Relaxed surfaces of SiMn2Ni (F-43m)

Miller indices refer to the conventional cell with roughly a = 5.7 Å. A slab's termination, or an adsorbate's site, needn't be the most stable one. Unless it was free, the lattice is the bulk crystal's, which may come from another functional.

A (110) slab (10 Mn, 5 Ni and 5 Si atoms, net moment 5.2 μB), relaxed in RPBE:
20
Lattice="4.0748 0 0 0 5.7627 0 0 0 22.4297" pbc="T T F"
Mn 2.037 1.375 7.016
Mn 0 2.881 7.002
Si 0 5.674 7.153
Ni 2.037 4.352 7.263
Mn 2.037 0.047 9.193
Ni 0 1.487 9.154
Si 2.037 2.885 9.156
Mn 0 4.296 9.191
Si 0 0.03 11.215
Mn 2.037 1.48 11.215
Mn 0 2.893 11.215
Ni 2.037 4.347 11.215
Mn 2.037 0.047 13.237
Mn 0 4.296 13.239
Ni 0 1.487 13.275
Si 2.037 2.885 13.274
Ni 2.037 4.352 15.167
Si 0 5.674 15.277
Mn 2.037 1.375 15.414
Mn 0 2.881 15.428

A (110) slab with H added as an adsorbate (1 H, 20 Mn, 10 Ni and 10 Si atoms, net moment 14 μB), relaxed in RPBE with the first 24 atoms held:
41
Lattice="4.0748 5.7627 0 -4.0748 5.7627 0 0 0 22.4297" pbc="T T F"
Mn 0 2.881 5.752
Mn -2.037 7.138 5.766
Mn 2.037 7.138 5.766
Mn 0 8.644 5.752
Si 0 5.674 5.903
Si 0 11.437 5.903
Ni -2.037 4.352 6.013
Ni 2.037 4.352 6.013
Ni 0 1.487 7.904
Si -2.037 2.885 7.906
Si 2.037 2.885 7.906
Mn 0 4.296 7.941
Mn -2.037 5.81 7.943
Mn 2.037 5.81 7.943
Ni 0 7.25 7.904
Mn 0 10.059 7.941
Si 0 0.03 9.965
Mn 0 2.893 9.965
Ni -2.037 4.347 9.965
Ni 2.037 4.347 9.965
Si 0 5.793 9.965
Mn -2.037 7.242 9.965
Mn 2.037 7.242 9.965
Mn 0 8.656 9.965
Mn -0.013 4.378 11.932
Si -2.01 2.969 11.994
Si 1.978 2.966 11.961
Mn -2.067 5.844 11.967
Mn 2.033 5.841 11.993
Ni -0.021 7.278 12.036
Mn -0.017 10.082 11.962
Ni -0.017 1.555 12.079
Ni -2.065 4.378 13.886
Ni 2.024 4.39 13.929
Si -0.038 5.714 13.95
Mn -2.064 7.18 14.035
Si -0.001 11.46 13.984
Mn 2.02 7.195 14.123
Mn -0.016 2.96 14.206
Mn -0.027 8.673 14.196
H 2.008 3.025 14.989

A (110) slab with N added as an adsorbate (20 Mn, 1 N, 10 Ni and 10 Si atoms, net moment 12.7 μB), relaxed in RPBE with the first 24 atoms held:
41
Lattice="4.0748 5.7627 0 -4.0748 5.7627 0 0 0 22.4297" pbc="T T F"
Mn 0 2.881 5.752
Mn -2.037 7.138 5.766
Mn 2.037 7.138 5.766
Mn 0 8.644 5.752
Si 0 5.674 5.903
Si 0 11.437 5.903
Ni -2.037 4.352 6.013
Ni 2.037 4.352 6.013
Ni 0 1.487 7.904
Si -2.037 2.885 7.906
Si 2.037 2.885 7.906
Mn 0 4.296 7.941
Mn -2.037 5.81 7.943
Mn 2.037 5.81 7.943
Ni 0 7.25 7.904
Mn 0 10.059 7.941
Si 0 0.03 9.965
Mn 0 2.893 9.965
Ni -2.037 4.347 9.965
Ni 2.037 4.347 9.965
Si 0 5.793 9.965
Mn -2.037 7.242 9.965
Mn 2.037 7.242 9.965
Mn 0 8.656 9.965
Ni -0.006 1.479 11.9
Mn 0.003 4.33 11.934
Ni -0.002 7.235 11.941
Si -1.982 2.875 12.026
Si 1.981 2.866 12.038
Mn -2.048 5.822 12.024
Mn 2.047 5.819 12.025
Mn -0.002 10.035 12.035
Ni -2.027 4.283 13.909
Ni 2.053 4.278 13.917
Si 0.013 5.663 13.942
Mn 0.013 2.914 14.093
Mn 0.016 8.431 14.165
Mn -2.132 7.004 14.331
Mn 2.163 7.002 14.327
Si 0.012 11.057 14.253
N 0.015 1.195 14.931

A (110) slab (20 Mn, 10 Ni and 10 Si atoms, net moment 13 μB), relaxed in RPBE with the first 24 atoms held:
40
Lattice="4.0748 5.7627 0 -4.0748 5.7627 0 0 0 22.4297" pbc="T T F"
Mn 0 2.881 5.752
Mn -2.037 7.138 5.766
Mn 2.037 7.138 5.766
Mn 0 8.644 5.752
Si 0 5.674 5.903
Si 0 11.437 5.903
Ni -2.037 4.352 6.013
Ni 2.037 4.352 6.013
Ni 0 1.487 7.904
Si -2.037 2.885 7.906
Si 2.037 2.885 7.906
Mn 0 4.296 7.941
Mn -2.037 5.81 7.943
Mn 2.037 5.81 7.943
Ni 0 7.25 7.904
Mn 0 10.059 7.941
Si 0 0.03 9.965
Mn 0 2.893 9.965
Ni -2.037 4.347 9.965
Ni 2.037 4.347 9.965
Si 0 5.793 9.965
Mn -2.037 7.242 9.965
Mn 2.037 7.242 9.965
Mn 0 8.656 9.965
Mn 0 4.353 11.931
Ni 0 1.493 12.027
Si -1.979 2.923 12.011
Si 1.979 2.923 12.011
Mn -2.042 5.825 11.991
Mn 2.042 5.825 11.991
Ni 0 7.255 12.007
Mn 0 10.049 11.998
Ni -2.043 4.362 13.911
Ni 2.043 4.362 13.911
Si 0 5.688 13.954
Si 0 11.411 14.043
Mn 0 2.937 14.133
Mn -2.054 7.15 14.167
Mn 2.054 7.15 14.167
Mn 0 8.64 14.168
